Relaxed point defects in TaHfMg2Sc4As8 (Cmmm)

Each is one defect in a periodic cell, named by the atoms that it adds and removes. Nearby atoms may have rearranged, and its site needn't be the most stable one. Unless it was free, the lattice is the bulk crystal's, which may come from another functional.

One interstitial H atom (As16HHf2Mg4Sc8Ta2), relaxed in r2SCAN with the lattice free:
33
Lattice="7.6758 0 0 -3.8379 5.4545 7.6588 0 -0.0568 15.3582" pbc="T T T"
Mg 3.882 0.023 0.096
Mg 0.045 -0.005 3.823
Hf 3.882 -0.009 3.8
As 3.882 2.677 3.805
As 1.932 0.014 5.782
As 5.833 0.014 5.782
Sc -1.922 2.771 5.762
Sc 2.011 2.771 5.762
H 3.882 4.195 6.007
Ta 0.045 -0.012 7.704
As 0.045 2.623 7.664
As 3.882 2.656 7.779
As -1.928 5.441 9.533
As 2.017 5.441 9.533
As 1.929 -0.035 9.559
As 5.836 -0.035 9.559
Sc -1.868 2.73 9.608
Sc 1.958 2.73 9.608
Mg 0.045 -0.026 11.537
Hf 3.882 -0.039 11.472
As 3.882 2.659 11.522
As 0.045 2.756 11.531
Sc -1.874 2.745 13.447
Sc 1.964 2.745 13.446
As 2.05 0.023 13.463
As 5.715 0.023 13.463
As 0.045 2.518 15.339
Mg 0.045 5.323 15.312
As 3.882 2.805 15.359
Sc -1.852 2.661 17.26
Sc 1.942 2.661 17.26
As 0.045 2.726 19.208
Ta 3.883 5.218 22.757
